Relaxed structures: Fm-3m Cu(111) on P63/mmc Hf2S(0001)

7 cells of Cu(111) on 4 of Hf2S(0001), with [3-1-2] along [11-20]; the film is strained by +0.8% and +0.8% in the plane and −0.4% along its normal. The learned potential PET-MAD placed the film on the substrate, for up to three pairs of terminations. DFT then relaxed up to 6 Å on each side of the interface, with the rest of the substrate held and the rest of the film rigid, and the same atoms of each slab alone.

The interface (Cu42Hf16S8), relaxed in r2SCAN+rVV10:
66
Lattice="6.7315 0 0 -3.3657 5.8296 0 0 0 35.84" pbc="T T F"
S 1.681 2.911 6.786
S 5.047 2.911 6.786
S -0.002 5.826 6.786
S 3.364 5.826 6.786
Hf 0.001 1.941 8.321
Hf 3.367 1.941 8.321
Hf -1.682 4.855 8.321
Hf 1.684 4.855 8.321
Hf 1.683 0.971 10.731
Hf 5.048 0.971 10.731
Hf 0 3.886 10.731
Hf 3.366 3.886 10.731
S -1.681 2.918 12.484
S 1.684 2.915 12.49
S -3.364 5.827 12.483
S -0.003 5.829 12.484
Hf 1.678 0.971 14.248
Hf 5.047 0.973 14.233
Hf 0 3.89 14.249
Hf 3.368 3.887 14.249
Hf -0.027 1.932 16.616
Hf 3.387 1.923 16.615
Hf -1.677 4.861 16.63
Hf 1.69 4.889 16.617
Cu 3.905 0.082 18.831
Cu 6.373 0.436 18.832
Cu 1.897 1.499 18.816
Cu 4.835 2.397 18.833
Cu 0.328 3.431 18.82
Cu 2.785 3.819 18.823
Cu -1.699 4.86 19.145
Cu 5.041 0.967 20.924
Cu 0.675 1.802 20.919
Cu 3.138 2.597 20.92
Cu 1.216 4.33 20.92
Cu 2.635 0.176 21.012
Cu -1.173 3.446 21.013
Cu 3.562 5.11 21.018
Cu 1.181 0.418 23.009
Cu 3.6 1.25 23.006
Cu -0.734 2.065 23.007
Cu 1.669 2.908 22.968
Cu 4.069 3.732 23.01
Cu -0.246 4.576 23.01
Cu 2.138 5.411 23.008
Cu -0.258 0.691 25.043
Cu 2.146 1.523 25.043
Cu 4.55 2.356 25.043
Cu 0.222 3.189 25.043
Cu 2.626 4.022 25.043
Cu -1.701 4.855 25.043
Cu 0.703 5.687 25.043
Cu 2.631 0.129 27.065
Cu 5.035 0.961 27.065
Cu 0.708 1.794 27.065
Cu 3.112 2.627 27.065
Cu -1.216 3.46 27.065
Cu 1.188 4.293 27.065
Cu 3.593 5.125 27.065
Cu 1.188 0.407 29.08
Cu 3.593 1.24 29.08
Cu -0.735 2.073 29.08
Cu 1.669 2.905 29.08
Cu 4.073 3.738 29.08
Cu -0.254 4.571 29.08
Cu 2.15 5.404 29.08

The strained slab of Fm-3m Cu(111) alone (Cu42), relaxed in r2SCAN+rVV10:
42
Lattice="6.7315 0 0 -3.3657 5.8296 0 0 0 24" pbc="T T F"
Cu -0.241 0.695 6.924
Cu 2.164 1.527 6.924
Cu 4.568 2.361 6.924
Cu 0.24 3.193 6.924
Cu 2.645 4.026 6.924
Cu -1.683 4.859 6.924
Cu 0.721 5.692 6.924
Cu 2.642 0.137 8.943
Cu 5.046 0.97 8.943
Cu 0.719 1.803 8.943
Cu 3.123 2.635 8.943
Cu -1.205 3.468 8.943
Cu 1.2 4.301 8.943
Cu 3.604 5.134 8.943
Cu 1.191 0.411 10.973
Cu 3.595 1.244 10.973
Cu -0.732 2.077 10.973
Cu 1.672 2.909 10.973
Cu 4.076 3.742 10.973
Cu -0.251 4.575 10.973
Cu 2.153 5.408 10.973
Cu -0.255 0.694 13.011
Cu 2.15 1.527 13.011
Cu 4.554 2.36 13.011
Cu 0.226 3.193 13.011
Cu 2.63 4.025 13.011
Cu -1.697 4.858 13.011
Cu 0.707 5.691 13.011
Cu 2.635 0.132 15.033
Cu 5.039 0.965 15.033
Cu 0.712 1.798 15.033
Cu 3.116 2.631 15.033
Cu -1.212 3.463 15.033
Cu 1.192 4.296 15.033
Cu 3.597 5.129 15.033
Cu 1.192 0.41 17.048
Cu 3.597 1.243 17.048
Cu -0.731 2.076 17.048
Cu 1.673 2.909 17.048
Cu 4.077 3.742 17.048
Cu -0.25 4.575 17.048
Cu 2.154 5.407 17.048
